Relaxed structures: P63/mmc Mg(0001) on Fm-3m PtSn2(111)

19 cells of Mg(0001) on 9 of PtSn2(111), with [8-1-70] along [10-1]; the film is strained by +0.0% and +0.0% in the plane and +0.1% along its normal. The learned potential PET-MAD placed the film on the substrate, for up to three pairs of terminations. DFT then relaxed up to 6 Å on each side of the interface, with the rest of the substrate held and the rest of the film rigid, and the same atoms of each slab alone.

The interface (Mg95Pt36Sn72), relaxed in r2SCAN+rVV10:
203
Lattice="13.693 0 0 -6.8465 11.8585 0 0 0 40.32" pbc="T T F"
Sn -0.001 2.623 7.238
Sn 4.564 2.623 7.238
Sn 9.128 2.623 7.238
Sn -2.283 6.576 7.238
Sn 2.281 6.576 7.238
Sn 6.846 6.576 7.238
Sn -4.565 10.529 7.238
Sn -0.001 10.529 7.238
Sn 4.563 10.529 7.238
Pt 2.283 3.944 8.342
Pt 6.847 3.944 8.342
Pt 11.411 3.944 8.342
Pt 0 7.897 8.342
Pt 4.565 7.897 8.342
Pt 9.129 7.897 8.342
Pt -2.282 11.85 8.342
Pt 2.283 11.85 8.342
Pt 6.847 11.85 8.342
Sn 2.284 1.31 9.121
Sn 6.848 1.31 9.121
Sn 11.413 1.31 9.121
Sn 0.002 5.263 9.121
Sn 4.566 5.263 9.121
Sn 9.13 5.263 9.121
Sn -2.28 9.216 9.121
Sn 2.284 9.216 9.121
Sn 6.848 9.216 9.121
Sn -2.283 3.951 11.048
Sn 2.282 3.951 11.048
Sn 6.846 3.951 11.048
Sn -4.565 7.904 11.048
Sn -0.001 7.904 11.048
Sn 4.564 7.904 11.048
Sn -6.847 11.857 11.048
Sn -2.283 11.857 11.048
Sn 2.282 11.857 11.048
Pt 2.282 1.318 11.964
Pt 6.846 1.318 11.964
Pt 11.411 1.318 11.964
Pt 0 5.27 11.964
Pt 4.564 5.27 11.964
Pt 9.129 5.27 11.964
Pt -2.282 9.223 11.964
Pt 2.282 9.223 11.964
Pt 6.846 9.223 11.964
Sn 0 2.635 12.896
Sn 4.564 2.635 12.896
Sn 9.129 2.635 12.896
Sn -2.282 6.588 12.896
Sn 2.282 6.588 12.896
Sn 6.847 6.588 12.896
Sn -4.564 10.541 12.896
Sn 0 10.541 12.896
Sn 4.564 10.541 12.896
Sn 2.282 1.318 14.759
Sn 6.846 1.318 14.759
Sn 11.411 1.318 14.759
Sn 0 5.27 14.759
Sn 4.564 5.27 14.759
Sn 9.129 5.27 14.759
Sn -2.282 9.223 14.759
Sn 2.282 9.223 14.759
Sn 6.846 9.223 14.759
Pt -0.004 2.633 15.682
Pt 4.571 2.64 15.678
Pt 9.125 2.637 15.692
Pt -2.288 6.577 15.682
Pt 2.283 6.589 15.675
Pt 6.853 6.589 15.684
Pt -4.567 10.54 15.683
Pt -0.004 10.549 15.678
Pt 4.557 10.549 15.682
Sn 4.56 0.012 16.594
Sn 9.118 0.007 16.619
Sn 13.684 0.002 16.6
Sn 11.405 3.945 16.618
Sn 2.28 3.953 16.599
Sn 6.849 3.961 16.621
Sn -0.009 7.908 16.588
Sn 4.567 7.914 16.601
Sn 9.129 7.902 16.611
Sn 0.009 2.647 18.5
Sn 9.128 2.633 18.517
Sn 4.585 2.65 18.497
Sn -2.28 6.564 18.502
Sn 2.284 6.593 18.484
Sn 6.838 6.586 18.507
Sn -4.561 10.528 18.49
Sn 0.005 10.531 18.495
Sn 4.538 10.558 18.5
Pt 0.004 0.009 19.324
Pt 2.321 3.952 19.347
Pt -0.008 7.88 19.333
Pt 4.569 7.937 19.349
Pt -2.272 11.851 19.314
Pt 9.1 0.02 19.383
Pt 11.419 3.909 19.366
Pt 6.876 3.964 19.373
Pt 9.128 7.876 19.353
Sn 2.293 1.296 20.291
Sn 6.804 1.321 20.349
Sn 0.039 5.265 20.346
Sn -2.272 9.233 20.314
Sn 2.274 9.188 20.347
Sn 6.874 9.239 20.305
Sn 11.434 1.26 20.364
Sn 4.543 5.314 20.356
Sn 9.183 5.262 20.357
Mg -0.33 7.829 22.212
Mg 2.727 3.506 22.279
Mg 4.864 8.299 22.263
Mg 8.77 0.824 22.428
Mg 7.925 7.213 22.445
Mg 0.24 1.485 22.53
Mg 11.08 2.991 22.616
Mg -0.826 10.96 22.559
Mg 8.089 3.935 22.661
Mg 2.436 6.531 22.747
Mg 3.182 0.3 22.828
Mg 5.618 2.219 22.848
Mg -2.875 5.977 22.77
Mg 4.638 11.443 22.826
Mg -3.302 9.033 22.943
Mg 7.499 10.278 22.899
Mg 5.384 5.292 23.015
Mg -0.081 4.654 23.056
Mg 2.075 9.68 23.071
Mg 9.302 2.58 25.21
Mg 1.356 0.105 25.328
Mg 6.815 0.693 25.258
Mg 12.204 1.377 25.265
Mg 3.889 2 25.314
Mg 1.059 3.168 25.3
Mg 3.486 5.066 25.322
Mg 8.918 5.72 25.25
Mg 0.668 6.408 25.334
Mg 6.094 7.035 25.268
Mg -2.191 7.557 25.326
Mg 3.237 8.166 25.329
Mg 8.59 8.812 25.349
Mg 0.208 9.451 25.301
Mg 5.672 10.075 25.339
Mg -2.573 10.748 25.342
Mg 6.446 3.822 25.378
Mg -1.92 4.461 25.369
Mg 2.83 11.382 25.36
Mg 3.18 0.313 27.909
Mg 8.585 0.937 27.909
Mg 0.297 1.561 27.909
Mg 5.702 2.185 27.909
Mg 11.107 2.809 27.909
Mg 2.819 3.433 27.909
Mg 8.224 4.058 27.909
Mg -0.064 4.682 27.909
Mg 5.342 5.306 27.909
Mg -2.946 5.93 27.909
Mg 2.459 6.554 27.909
Mg 7.864 7.178 27.909
Mg -0.424 7.802 27.909
Mg 4.981 8.426 27.909
Mg -3.307 9.051 27.909
Mg 2.098 9.675 27.909
Mg 7.504 10.299 27.909
Mg -0.784 10.923 27.909
Mg 4.621 11.547 27.909
Mg 1.379 0.101 30.506
Mg 6.784 0.725 30.506
Mg 12.189 1.349 30.506
Mg 3.901 1.973 30.506
Mg 9.306 2.598 30.506
Mg 1.018 3.222 30.506
Mg 6.423 3.846 30.506
Mg -1.865 4.47 30.506
Mg 3.541 5.094 30.506
Mg 8.946 5.718 30.506
Mg 0.658 6.342 30.506
Mg 6.063 6.966 30.506
Mg -2.225 7.591 30.506
Mg 3.18 8.215 30.506
Mg 8.585 8.839 30.506
Mg 0.298 9.463 30.506
Mg 5.703 10.087 30.506
Mg -2.585 10.711 30.506
Mg 2.82 11.335 30.506
Mg 3.18 0.313 33.123
Mg 8.585 0.937 33.123
Mg 0.297 1.561 33.123
Mg 5.703 2.185 33.123
Mg 11.108 2.809 33.123
Mg 2.82 3.433 33.123
Mg 8.225 4.058 33.123
Mg -0.063 4.682 33.123
Mg 5.342 5.306 33.123
Mg -2.946 5.93 33.123
Mg 2.459 6.554 33.123
Mg 7.865 7.178 33.123
Mg -0.423 7.802 33.123
Mg 4.982 8.427 33.123
Mg -3.306 9.051 33.123
Mg 2.099 9.675 33.123
Mg 7.504 10.299 33.123
Mg -0.784 10.923 33.123
Mg 4.622 11.547 33.123

The strained slab of P63/mmc Mg(0001) alone (Mg95), relaxed in r2SCAN+rVV10:
95
Lattice="13.693 0 0 -6.8465 11.8585 0 0 0 24" pbc="T T F"
Mg 3.18 0.303 6.787
Mg 8.585 0.927 6.79
Mg 0.296 1.552 6.789
Mg 5.704 2.177 6.787
Mg 11.106 2.8 6.79
Mg 2.819 3.424 6.789
Mg 8.22 4.047 6.792
Mg -0.067 4.673 6.79
Mg 5.339 5.297 6.791
Mg -2.95 5.92 6.791
Mg 2.456 6.546 6.79
Mg 7.862 7.168 6.79
Mg -0.425 7.793 6.79
Mg 4.98 8.418 6.791
Mg -3.307 9.042 6.789
Mg 2.098 9.665 6.787
Mg 7.503 10.29 6.789
Mg -0.785 10.914 6.79
Mg 4.62 11.539 6.789
Mg 1.376 0.092 9.406
Mg 6.782 0.718 9.406
Mg 12.187 1.34 9.407
Mg 3.9 1.964 9.406
Mg 9.304 2.59 9.407
Mg 1.017 3.213 9.405
Mg 6.42 3.838 9.409
Mg -1.867 4.462 9.407
Mg 3.538 5.085 9.406
Mg 8.943 5.71 9.407
Mg 0.655 6.334 9.407
Mg 6.061 6.958 9.407
Mg -2.226 7.582 9.407
Mg 3.178 8.206 9.407
Mg 8.583 8.831 9.405
Mg 0.296 9.455 9.406
Mg 5.701 10.078 9.407
Mg -2.588 10.703 9.407
Mg 2.818 11.326 9.407
Mg 3.178 0.303 11.999
Mg 8.583 0.927 11.999
Mg 0.295 1.551 11.999
Mg 5.701 2.175 11.999
Mg 11.106 2.8 11.999
Mg 2.818 3.424 11.999
Mg 8.223 4.048 11.999
Mg -0.065 4.672 11.999
Mg 5.34 5.296 11.999
Mg -2.948 5.92 11.999
Mg 2.458 6.544 11.999
Mg 7.863 7.168 11.999
Mg -0.425 7.793 11.999
Mg 4.98 8.417 11.999
Mg -3.308 9.041 11.999
Mg 2.097 9.665 11.999
Mg 7.502 10.289 11.999
Mg -0.785 10.913 11.999
Mg 4.62 11.537 11.999
Mg 1.377 0.091 14.595
Mg 6.782 0.715 14.595
Mg 12.188 1.339 14.595
Mg 3.9 1.964 14.595
Mg 9.305 2.588 14.595
Mg 1.017 3.212 14.595
Mg 6.422 3.836 14.595
Mg -1.866 4.46 14.595
Mg 3.539 5.084 14.595
Mg 8.944 5.708 14.595
Mg 0.657 6.333 14.595
Mg 6.062 6.957 14.595
Mg -2.226 7.581 14.595
Mg 3.179 8.205 14.595
Mg 8.584 8.829 14.595
Mg 0.296 9.453 14.595
Mg 5.701 10.077 14.595
Mg -2.587 10.701 14.595
Mg 2.819 11.326 14.595
Mg 3.179 0.303 17.213
Mg 8.584 0.927 17.213
Mg 0.296 1.551 17.213
Mg 5.701 2.175 17.213
Mg 11.106 2.8 17.213
Mg 2.819 3.424 17.213
Mg 8.224 4.048 17.213
Mg -0.064 4.672 17.213
Mg 5.341 5.296 17.213
Mg -2.947 5.92 17.213
Mg 2.458 6.544 17.213
Mg 7.863 7.168 17.213
Mg -0.425 7.793 17.213
Mg 4.981 8.417 17.213
Mg -3.307 9.041 17.213
Mg 2.098 9.665 17.213
Mg 7.503 10.289 17.213
Mg -0.785 10.913 17.213
Mg 4.62 11.537 17.213
